Relaxed point defects in ZnN6 (P21/c)

Each is one defect in a periodic cell, named by the atoms that it adds and removes. Nearby atoms may have rearranged, and its site needn't be the most stable one. Unless it was free, the lattice is the bulk crystal's, which may come from another functional.

Ge in place of one N atom (GeN95Zn16, charge +1), loosely relaxed in r2SCAN+rVV10:
112
Lattice="-6.1083 0 6.7497 -7.6254 0 -6.8129 0 -16.0526 0" pbc="T T T"
Zn -7.748 -14.81 -6.107
N -7.353 -3.912 -5.954
N -7.574 -0.681 -5.611
N -7.206 -4.87 -5.339
N -5.952 -12.805 -5.092
N -9.274 -11.733 -4.805
N -9.055 -8.729 -4.689
N -5.668 -8.721 -4.667
N -7.103 -5.894 -4.689
N -5.802 -11.773 -4.606
N -7.09 -1.122 -4.589
Zn -5.451 -6.78 -4.131
Zn -8.724 -6.795 -3.835
N -10.18 -1.465 -3.63
N -6.637 -1.54 -3.621
Zn -9.123 -10.212 -3.417
Zn -5.609 -10.127 -3.307
N -7.826 -14.374 -3.125
N -4.432 -14.386 -3.126
N -8.626 -3.834 -2.946
N -7.399 -10.512 -2.472
N -10.785 -10.48 -2.387
N -5.298 -4.23 -2.365
N -3.949 -10.301 -2.301
N -10.859 -14.953 -2.23
N -7.427 -14.89 -2.174
N -4.007 -14.9 -2.187
N -5.859 -7.303 -2.18
N -8.562 -3.056 -2.11
N -11.991 -3.298 -1.873
N -5.188 -3.258 -1.767
N -10.74 -11.376 -1.557
Ge -7.849 -7.671 -1.639
N -7.336 -11.325 -1.548
N -3.82 -11.216 -1.497
N -11.642 -7.056 -1.307
N -1.495 -6.878 -1.275
N -10.455 -15.47 -1.212
N -6.999 -15.417 -1.173
N -3.55 -15.433 -1.2
N -5.152 -6.946 -1.241
N -11.936 -2.291 -1.184
N -1.662 -2.271 -1.175
N -8.517 -2.226 -1.208
N -5.101 -2.219 -1.131
N -7.962 -5.786 -0.9
N -10.676 -12.206 -0.77
Zn -3.36 -1.371 -0.759
N -7.237 -12.062 -0.68
N -3.654 -12.049 -0.728
Zn -10.246 -1.404 -0.717
Zn -6.816 -1.348 -0.697
N -11.134 -6.601 -0.379
N -4.503 -6.608 -0.363
N -1.078 -6.401 -0.32
N -8.13 -4.964 -0.15
N -12.665 -9.447 0.013
N -2.427 -9.232 0.038
N -5.793 -9.593 0.17
N -9.336 -9.65 0.266
Zn -10.399 -14.725 0.647
Zn -3.622 -14.759 0.699
Zn -7.015 -14.712 0.737
N -12.229 -9.08 1.007
N -1.941 -8.983 1.048
N -12.162 -13.876 1.126
N -1.848 -13.906 1.137
N -8.728 -13.838 1.147
N -5.29 -13.834 1.122
N -5.335 -9.19 1.143
N -2.922 -3.958 1.063
N -10.245 -0.611 1.149
N -3.385 -0.639 1.134
N -8.874 -9.162 1.2
N -6.844 -0.614 1.185
N -10.252 -3.716 1.298
N -6.14 -3.698 1.309
N -1.761 -12.805 1.602
N -2.86 -4.93 1.668
N -6.197 -4.759 1.735
N -8.661 -12.819 1.817
N -5.211 -12.815 1.79
N -10.053 -4.733 1.783
N -4.837 -8.75 2.159
N -8.374 -8.624 2.167
N -6.281 -5.909 2.154
N -2.955 -1.069 2.184
N -9.797 -1.046 2.189
N -6.362 -1.043 2.213
N -2.819 -5.975 2.306
N -9.857 -5.835 2.282
N -8.563 -11.869 2.447
N -5.115 -11.86 2.415
Zn -8.071 -6.621 2.627
Zn -4.57 -6.801 2.65
N -9.381 -1.467 3.173
N -5.913 -1.452 3.188
N -7.061 -14.504 3.63
N -3.609 -14.457 3.614
Zn -4.86 -9.489 4.034
Zn -8.318 -9.343 4.07
N -7.9 -4.156 4.15
N -4.446 -4.243 4.295
N -6.622 -10.304 4.481
N -4.557 -7.533 4.534
N -8.061 -7.385 4.469
N -6.658 -14.998 4.587
N -7.827 -3.247 4.844
N -6.547 -11.295 5.186
N -6.226 -15.519 5.593
N -6.434 -12.224 5.853
Zn -6.043 -1.473 6.084

Ge in place of one N atom (GeN95Zn16, charge +3), loosely relaxed in r2SCAN+rVV10:
112
Lattice="-6.1083 0 6.7497 -7.6254 0 -6.8129 0 -16.0526 0" pbc="T T T"
Zn -7.802 -14.833 -6.133
N -7.387 -3.801 -5.658
N -7.597 -0.682 -5.657
N -6.261 -12.725 -5.197
N -7.309 -4.8 -5.108
Zn -8.73 -7.071 -4.96
N -8.914 -9.091 -4.838
N -6.397 -11.668 -4.738
N -7.133 -1.104 -4.615
N -5.713 -8.515 -4.478
N -7.221 -5.879 -4.525
N -9.341 -12.101 -4.147
Zn -7.972 -10.631 -3.973
Zn -5.411 -6.492 -4.031
N -6.699 -1.504 -3.632
N -10.223 -1.298 -3.601
N -4.471 -14.695 -3.335
N -7.782 -14.473 -3.174
N -8.775 -3.934 -2.726
N -5.368 -4.15 -2.641
Zn -5.548 -9.161 -2.494
N -4.028 -15.122 -2.362
N -3.913 -10.273 -2.411
N -10.83 -10.195 -2.259
N -7.379 -14.914 -2.19
N -7.246 -10.234 -2.2
N -5.203 -7.25 -2.191
Ge -9.704 -8.451 -2.073
N -11.471 -7.372 -2.112
N -10.947 -14.757 -1.996
N -8.641 -3.067 -1.99
N -11.941 -3.253 -1.923
N -5.242 -3.265 -1.922
N -3.893 -11.347 -1.827
N -1.771 -3.517 -1.572
N -10.641 -11.052 -1.393
N -3.561 -15.556 -1.334
N -3.855 -12.352 -1.274
N -7.177 -11.117 -1.342
N -7.879 -6.262 -1.273
N -6.936 -15.389 -1.166
N -1.441 -7.425 -1.241
N -4.891 -6.684 -1.166
N -11.952 -2.275 -1.193
N -5.137 -2.312 -1.169
N -8.542 -2.131 -1.203
N -11.622 -6.7 -1.093
N -1.685 -2.411 -1.114
N -10.525 -15.352 -1.027
Zn -10.274 -1.291 -0.758
Zn -3.417 -1.48 -0.709
Zn -6.813 -1.35 -0.7
N -10.412 -11.812 -0.571
N -7.113 -11.892 -0.505
N -0.926 -7.167 -0.241
N -4.617 -6.137 -0.193
N -7.686 -5.962 -0.221
N -9.733 -8.605 -0.057
N -11.736 -6.1 -0.127
N -5.709 -9.131 0.084
N -2.681 -9.899 0.23
N -12.555 -9.344 0.179
Zn -3.632 -14.776 0.495
Zn -7.034 -14.719 0.735
N -9.897 -3.893 0.749
N -8.988 -8.697 0.852
Zn -10.428 -14.8 0.964
N -12.217 -13.798 1.05
N -5.254 -13.8 1.101
N -2.007 -9.51 1.066
N -5.304 -8.866 1.123
N -3.417 -0.61 1.104
N -1.932 -13.901 1.167
N -8.723 -13.797 1.166
N -12.187 -8.94 1.194
N -2.963 -3.862 1.235
N -6.241 -3.786 1.212
N -10.237 -0.716 1.204
N -6.793 -0.597 1.186
N -9.795 -4.767 1.477
N -5.102 -12.723 1.605
N -2.862 -4.925 1.644
N -8.644 -12.739 1.756
N -8.291 -8.733 1.786
N -1.831 -12.973 1.911
N -6.219 -4.727 1.858
N -4.927 -11.673 2.048
N -2.805 -6.071 2.089
N -4.88 -8.619 2.24
N -9.73 -5.744 2.227
N -9.79 -1.293 2.173
N -6.4 -1.071 2.233
N -2.993 -0.967 2.188
N -8.545 -11.727 2.288
N -6.247 -5.762 2.53
Zn -4.529 -6.7 2.859
N -9.373 -1.852 3.088
Zn -8.081 -6.044 3.238
N -6.032 -1.53 3.22
Zn -4.859 -10.197 3.453
N -7.043 -14.424 3.574
Zn -8.291 -9.608 3.622
N -3.721 -14.184 3.899
N -4.315 -4.172 4.204
N -6.612 -10.436 4.346
N -8.049 -7.658 4.439
N -6.718 -14.956 4.54
N -7.992 -4.595 4.779
N -6.62 -11.265 5.247
N -6.379 -15.513 5.563
Zn -6.06 -1.433 6.006
N -6.597 -12.03 6.101

Ge in place of one N atom (GeN95Zn16, atomic moments summing to 0.6 μB), loosely relaxed in r2SCAN+rVV10:
112
Lattice="-6.1083 0 6.7497 -7.6254 0 -6.8129 0 -16.0526 0" pbc="T T T"
Zn -7.688 -14.638 -6.195
N -7.37 -3.748 -5.706
N -7.53 -0.544 -5.628
N -7.264 -4.735 -5.128
N -5.942 -12.802 -4.927
N -8.856 -8.713 -4.741
N -5.63 -8.726 -4.664
N -7.083 -0.977 -4.589
N -7.183 -5.78 -4.504
N -9.24 -11.864 -4.377
Zn -8.885 -6.769 -4.252
Zn -5.459 -6.743 -4.342
N -5.871 -11.918 -4.201
N -10.143 -1.468 -3.634
N -6.662 -1.389 -3.602
N -4.377 -14.526 -3.208
N -7.808 -14.411 -3.159
Zn -5.596 -9.383 -2.749
Zn -9.059 -9.073 -2.679
N -5.176 -4.072 -2.664
N -8.57 -3.972 -2.678
N -10.727 -10.171 -2.364
N -5.219 -7.403 -2.419
N -10.847 -14.92 -2.252
N -3.915 -10.311 -2.289
N -3.964 -14.978 -2.235
N -7.383 -14.873 -2.197
N -7.369 -10.074 -2.243
N -8.528 -3.077 -1.962
N -5.109 -3.182 -1.944
Ge -9.462 -6.671 -1.753
N -11.98 -3.292 -1.789
N -10.617 -11.209 -1.727
N -3.862 -11.336 -1.631
N -7.342 -11.108 -1.59
N -4.825 -6.836 -1.426
N -10.418 -15.402 -1.226
N -6.921 -15.364 -1.188
N -3.522 -15.448 -1.209
N -12.314 -7.044 -1.171
N -11.939 -2.243 -1.166
N -5.06 -2.23 -1.18
N -8.501 -2.12 -1.203
N -10.489 -12.176 -1.124
N -1.654 -6.908 -1.118
N -1.65 -2.249 -1.116
N -3.779 -12.294 -1.007
N -7.287 -12.072 -0.971
N -7.812 -7.084 -0.801
Zn -6.753 -1.287 -0.795
Zn -3.361 -1.353 -0.686
Zn -10.244 -1.314 -0.749
N -4.468 -6.297 -0.472
N -12.018 -6.613 -0.145
N -1.293 -6.411 -0.146
N -7.054 -7.289 0.019
N -12.556 -9.831 0.167
N -5.538 -9.721 0.175
N -2.312 -9.663 0.198
N -9.218 -9.634 0.312
Zn -10.383 -14.637 0.639
Zn -3.513 -14.648 0.647
Zn -6.941 -14.7 0.729
N -6.662 -3.938 0.78
N -10.007 -3.8 0.866
N -12.1 -13.754 1.057
N -8.661 -13.812 1.11
N -5.232 -13.795 1.131
N -1.789 -13.815 1.103
N -12.162 -9.292 1.102
N -5.193 -9.19 1.133
N -1.794 -9.193 1.113
N -3.142 -3.803 1.081
N -10.223 -0.561 1.128
N -6.74 -0.625 1.126
N -3.368 -0.567 1.169
N -8.785 -9.163 1.268
N -9.892 -4.803 1.409
N -6.546 -4.808 1.52
N -3.087 -4.807 1.632
N -8.573 -12.822 1.818
N -5.149 -12.794 1.822
N -1.714 -12.803 1.788
N -9.812 -5.888 1.969
N -6.324 -1.168 2.127
N -9.759 -1.052 2.135
N -4.827 -8.646 2.154
N -3.036 -5.884 2.209
N -2.927 -1.029 2.199
N -8.318 -8.656 2.267
N -6.457 -5.739 2.307
N -8.453 -11.898 2.487
N -5.036 -11.859 2.476
Zn -4.771 -6.694 2.67
Zn -8.163 -6.67 2.753
N -5.938 -1.692 3.076
N -9.327 -1.52 3.093
N -7.056 -14.63 3.523
N -3.622 -14.462 3.586
Zn -4.876 -9.477 3.986
Zn -8.299 -9.407 4.155
N -8 -4.199 4.314
N -4.411 -4.277 4.44
N -6.632 -15.058 4.502
N -6.583 -10.315 4.505
N -4.94 -7.486 4.545
N -8.151 -7.425 4.608
N -7.864 -3.259 4.956
N -6.51 -11.373 5.108
N -6.181 -15.5 5.536
N -6.412 -12.363 5.676
Zn -6.04 -1.401 6.105

Ge in place of one N atom (GeN95Zn16, charge +2, atomic moments summing to 0.6 μB), loosely relaxed in r2SCAN+rVV10:
112
Lattice="-6.1083 0 6.7497 -7.6254 0 -6.8129 0 -16.0526 0" pbc="T T T"
Zn -7.752 -14.843 -6.191
N -7.334 -3.933 -5.892
N -7.567 -0.697 -5.677
N -7.192 -4.882 -5.268
N -6.021 -12.847 -5.036
N -9.219 -11.805 -4.762
N -9.091 -8.827 -4.738
N -5.678 -8.763 -4.743
N -7.074 -5.899 -4.597
N -7.111 -1.121 -4.635
N -5.923 -11.852 -4.467
Zn -5.378 -6.832 -4.25
Zn -8.729 -6.91 -4.246
N -10.169 -1.473 -3.63
N -6.685 -1.522 -3.646
Zn -9.16 -10.31 -3.446
Zn -5.564 -10.172 -3.388
N -4.43 -14.407 -3.143
N -7.849 -14.313 -3.083
N -8.649 -3.871 -2.924
N -10.778 -10.479 -2.359
N -7.397 -10.197 -2.406
N -3.94 -10.322 -2.344
N -5.737 -7.45 -2.27
N -5.379 -4.268 -2.327
N -10.876 -14.949 -2.228
N -4.01 -14.928 -2.207
N -7.453 -14.853 -2.145
N -8.577 -3.092 -2.088
N -11.969 -3.34 -1.864
Ge -7.676 -7.905 -1.849
N -5.233 -3.281 -1.758
N -3.817 -11.261 -1.561
N -7.327 -11.04 -1.487
N -10.71 -11.293 -1.447
N -5.08 -7.016 -1.322
N -10.484 -15.467 -1.205
N -3.555 -15.464 -1.219
N -7.029 -15.402 -1.153
N -11.691 -7.028 -1.186
N -1.665 -2.351 -1.161
N -11.927 -2.327 -1.185
N -8.523 -2.279 -1.17
N -1.442 -7.037 -1.121
N -5.117 -2.229 -1.15
N -7.851 -5.678 -0.944
N -3.659 -12.108 -0.807
Zn -3.367 -1.401 -0.769
Zn -10.247 -1.4 -0.708
Zn -6.827 -1.332 -0.716
N -10.635 -12.043 -0.584
N -7.229 -11.806 -0.649
N -4.472 -6.614 -0.439
N -11.244 -6.548 -0.238
N -1.025 -6.636 -0.128
N -12.681 -9.541 -0.041
N -2.486 -9.415 0.018
N -8.184 -5.113 -0.042
N -9.234 -9.201 0.103
N -5.847 -9.417 0.237
Zn -3.638 -14.8 0.684
Zn -10.397 -14.727 0.659
Zn -7.008 -14.724 0.783
N -12.237 -9.143 0.937
N -1.995 -9.114 1.008
N -12.191 -13.879 1.111
N -1.846 -13.938 1.105
N -8.722 -13.789 1.094
N -5.28 -13.81 1.087
N -8.848 -8.86 1.14
N -2.952 -3.96 1.087
N -3.388 -0.67 1.13
N -5.358 -9.064 1.218
N -10.216 -0.602 1.161
N -6.82 -0.623 1.187
N -6.143 -3.707 1.265
N -10.28 -3.677 1.355
N -1.736 -12.859 1.611
N -5.173 -12.782 1.738
N -8.674 -12.726 1.691
N -2.879 -4.936 1.68
N -6.194 -4.742 1.75
N -10.066 -4.681 1.858
N -8.601 -11.72 2.236
N -4.817 -8.68 2.233
N -8.435 -8.453 2.201
N -6.28 -5.869 2.233
N -6.362 -1.08 2.214
N -2.95 -1.09 2.181
N -9.766 -1.043 2.198
N -5.049 -11.815 2.341
N -2.833 -5.99 2.311
N -9.849 -5.778 2.364
Zn -4.593 -6.728 2.792
Zn -8.066 -6.424 2.886
N -9.347 -1.475 3.176
N -5.937 -1.518 3.186
N -7.086 -14.503 3.557
N -3.619 -14.455 3.613
Zn -8.317 -9.383 3.977
Zn -4.855 -9.472 4.091
N -7.91 -4.308 4.271
N -4.414 -4.293 4.314
N -6.626 -10.318 4.414
N -6.681 -15.007 4.507
N -7.994 -7.458 4.585
N -4.54 -7.525 4.631
N -7.834 -3.357 4.911
N -6.562 -11.32 5.109
N -6.245 -15.532 5.509
N -6.455 -12.251 5.772
Zn -6.041 -1.467 5.998
